Relaxed structures: P63mc ZnO(10-10) on P4/mbm RbAlF4(001)

3 cells of ZnO(10-10) on 2 of RbAlF4(001), with [0001] along [100]; the film is strained by +4.7% and −2.5% in the plane and −1.7% along its normal. The learned potential PET-MAD placed the film on the substrate, for up to three pairs of terminations. DFT then relaxed up to 6 Å on each side of the interface, with the rest of the substrate held and the rest of the film rigid, and the same atoms of each slab alone.

The interface (12 Al, 48 F, 48 O, 12 Rb and 48 Zn atoms), relaxed in r2SCAN+rVV10:
168
Lattice="5.0745 0 0 0 10.149 0 0 0 53.76" pbc="T T F"
Rb 5.069 2.533 6.823
Rb 5.069 7.608 6.823
F 2.532 2.54 7.621
F 5.064 5.07 7.621
F 2.532 7.615 7.621
F 5.064 10.145 7.621
Al 5.068 -0.001 9.39
F 1.499 1.03 9.389
F 4.051 1.52 9.386
Al 2.531 2.537 9.39
F 1.009 3.552 9.389
F 3.562 4.043 9.4
Al 5.068 5.074 9.39
F 1.499 6.105 9.389
F 4.051 6.595 9.386
Al 2.531 7.612 9.39
F 1.009 8.627 9.389
F 3.562 9.117 9.4
F 5.071 0.003 11.152
F 2.53 2.534 11.152
F 5.071 5.077 11.152
F 2.53 7.608 11.152
Rb 2.537 0 12.538
Rb 0 2.537 12.538
Rb 2.537 5.074 12.538
Rb 0 7.612 12.538
F 0 0 13.892
F 2.537 2.537 13.892
F 0 5.074 13.892
F 2.537 7.612 13.892
Al 0 0 15.655
F 1.515 1.022 15.655
F 4.053 1.515 15.655
Al 2.537 2.537 15.655
F 1.022 3.559 15.655
F 3.559 4.053 15.655
Al 0 5.074 15.655
F 1.515 6.096 15.655
F 4.053 6.59 15.655
Al 2.537 7.612 15.655
F 1.022 8.634 15.655
F 3.559 9.127 15.655
F 0 0 17.417
F 2.537 2.537 17.417
F 0 5.074 17.417
F 2.537 7.612 17.417
Rb 2.537 0 18.771
Rb 0 2.537 18.771
Rb 2.537 5.074 18.771
Rb 0 7.612 18.771
F 4.996 5.128 20.148
F 2.656 7.557 20.15
F 4.993 0.062 20.155
F 2.652 2.471 20.155
F 1.043 3.545 21.744
F 1.034 8.616 21.725
F 1.535 0.983 21.862
Al 2.54 2.505 21.913
F 3.575 4.015 21.938
Al 0.015 5.043 21.905
F 1.521 6.068 21.856
Al 2.535 7.594 21.907
Al 0.022 10.118 21.913
F 3.575 9.099 21.953
F 4.042 1.459 22.069
F 4.028 6.533 22.057
F 2.393 2.558 23.666
F 0.116 4.957 23.674
F 2.381 7.65 23.658
F 0.151 10.024 23.68
Rb 2.657 5.114 24.378
Rb 2.71 0.028 24.469
O 3.564 8.398 26.941
O 3.565 1.581 26.954
O 3.567 4.993 27.029
Zn 0.351 1.608 27.088
Zn 0.351 4.988 27.146
Zn 0.352 8.374 27.061
O 1.054 3.29 27.692
Zn 3.039 3.271 27.672
O 1.053 6.691 27.682
Zn 3.039 6.715 27.679
O 1.057 10.062 27.677
Zn 3.043 10.06 27.743
Zn 0.497 3.295 29.637
O 3.603 3.293 29.633
Zn 0.497 6.685 29.629
O 3.604 6.687 29.634
Zn 0.502 10.062 29.626
O 3.609 10.063 29.661
O 1.073 1.603 30.444
O 1.074 4.991 30.441
O 1.073 8.374 30.444
Zn 3.06 1.613 30.467
Zn 3.065 4.989 30.451
Zn 3.06 8.366 30.469
Zn 0.519 1.603 32.345
Zn 0.519 4.986 32.345
Zn 0.519 8.369 32.345
O 3.611 1.607 32.361
O 3.611 4.99 32.361
O 3.611 8.373 32.361
O 1.073 3.297 33.202
Zn 3.057 3.296 33.218
O 1.073 6.68 33.202
Zn 3.057 6.679 33.218
O 1.073 10.063 33.202
Zn 3.057 10.062 33.218
Zn 0.519 3.295 35.097
O 3.611 3.299 35.113
Zn 0.519 6.678 35.097
O 3.611 6.682 35.113
Zn 0.519 10.061 35.097
O 3.611 10.065 35.113
O 1.073 1.606 35.954
Zn 3.057 1.605 35.97
O 1.073 4.989 35.954
Zn 3.057 4.988 35.97
O 1.073 8.372 35.954
Zn 3.057 8.371 35.97
Zn 0.519 1.603 37.849
Zn 0.519 4.986 37.849
Zn 0.519 8.369 37.849
O 3.611 1.607 37.865
O 3.611 4.99 37.865
O 3.611 8.373 37.865
O 1.073 3.297 38.706
Zn 3.057 3.296 38.722
O 1.073 6.68 38.706
Zn 3.057 6.679 38.722
O 1.073 10.063 38.706
Zn 3.057 10.062 38.722
Zn 0.519 3.295 40.601
O 3.611 3.299 40.617
Zn 0.519 6.678 40.601
O 3.611 6.682 40.617
Zn 0.519 10.061 40.601
O 3.611 10.065 40.617
O 1.073 1.606 41.458
Zn 3.057 1.605 41.474
O 1.073 4.989 41.458
Zn 3.057 4.988 41.474
O 1.073 8.372 41.458
Zn 3.057 8.371 41.474
Zn 0.537 1.606 43.369
O 3.623 1.609 43.362
Zn 0.537 4.989 43.369
O 3.623 4.992 43.362
Zn 0.537 8.372 43.369
O 3.623 8.375 43.362
O 1.077 3.299 44.202
Zn 3.046 3.3 44.159
O 1.077 6.682 44.202
Zn 3.046 6.683 44.159
O 1.077 10.065 44.202
Zn 3.046 10.066 44.159
O 3.621 3.302 46.093
O 3.621 6.685 46.093
O 3.621 10.068 46.093
Zn 0.523 3.302 46.181
Zn 0.523 6.685 46.181
Zn 0.523 10.068 46.181
Zn 2.904 1.61 46.628
Zn 2.904 4.993 46.628
Zn 2.904 8.376 46.628
O 1.065 1.61 46.894
O 1.065 4.993 46.894
O 1.065 8.376 46.894

The strained slab of P63mc ZnO(10-10) alone (48 O and 48 Zn atoms), relaxed in r2SCAN+rVV10:
96
Lattice="5.0745 0 0 0 10.149 0 0 0 33.6" pbc="T T F"
O 3.648 1.603 6.816
O 3.649 4.986 6.816
O 3.648 8.369 6.815
Zn 0.413 1.602 7.082
Zn 0.413 4.985 7.082
Zn 0.413 8.368 7.082
Zn 3.106 3.294 7.528
Zn 3.107 6.678 7.528
Zn 3.106 10.06 7.528
O 1.129 3.294 7.618
O 1.129 6.677 7.618
O 1.129 10.06 7.618
O 3.659 3.291 9.507
O 3.659 6.674 9.507
O 3.659 10.057 9.507
Zn 0.553 3.291 9.551
Zn 0.553 6.675 9.551
Zn 0.553 10.058 9.551
O 1.13 1.6 10.348
Zn 3.118 1.599 10.341
O 1.13 4.983 10.348
Zn 3.118 4.982 10.34
O 1.13 8.367 10.348
Zn 3.118 8.365 10.34
Zn 0.565 1.596 12.235
Zn 0.565 4.979 12.235
Zn 0.565 8.362 12.235
O 3.656 1.6 12.251
O 3.656 4.983 12.251
O 3.656 8.366 12.251
O 1.119 3.29 13.093
Zn 3.102 3.289 13.108
O 1.119 6.673 13.093
Zn 3.102 6.672 13.108
O 1.119 10.056 13.093
Zn 3.102 10.055 13.108
Zn 0.565 3.287 14.988
O 3.656 3.291 15.004
Zn 0.565 6.67 14.988
O 3.656 6.674 15.004
Zn 0.565 10.053 14.988
O 3.656 10.057 15.004
O 1.119 1.598 15.845
O 1.119 4.981 15.845
O 1.119 8.364 15.845
Zn 3.102 1.597 15.861
Zn 3.102 4.98 15.861
Zn 3.102 8.363 15.861
Zn 0.565 1.596 17.74
Zn 0.565 4.979 17.74
Zn 0.565 8.362 17.74
O 3.656 1.6 17.756
O 3.656 4.983 17.756
O 3.656 8.366 17.756
O 1.119 3.29 18.597
Zn 3.102 3.289 18.613
O 1.119 6.673 18.597
Zn 3.102 6.672 18.613
O 1.119 10.056 18.597
Zn 3.102 10.055 18.613
Zn 0.565 3.287 20.492
O 3.656 3.291 20.508
Zn 0.565 6.67 20.492
O 3.656 6.674 20.508
Zn 0.565 10.053 20.492
O 3.656 10.057 20.508
O 1.119 1.598 21.349
O 1.119 4.981 21.349
O 1.119 8.364 21.349
Zn 3.102 1.597 21.365
Zn 3.102 4.98 21.365
Zn 3.102 8.363 21.365
Zn 0.582 1.599 23.26
O 3.669 1.601 23.253
Zn 0.582 4.982 23.26
O 3.669 4.984 23.253
Zn 0.582 8.365 23.26
O 3.669 8.367 23.253
Zn 3.091 3.292 24.05
Zn 3.091 6.675 24.05
Zn 3.091 10.058 24.05
O 1.122 3.292 24.092
O 1.122 6.675 24.092
O 1.122 10.057 24.092
O 3.666 3.294 25.983
O 3.666 6.677 25.983
O 3.666 10.06 25.983
Zn 0.569 3.294 26.072
Zn 0.569 6.677 26.072
Zn 0.569 10.06 26.072
Zn 2.95 1.603 26.518
Zn 2.95 4.986 26.518
Zn 2.95 8.369 26.518
O 1.11 1.603 26.785
O 1.11 4.986 26.785
O 1.11 8.369 26.785
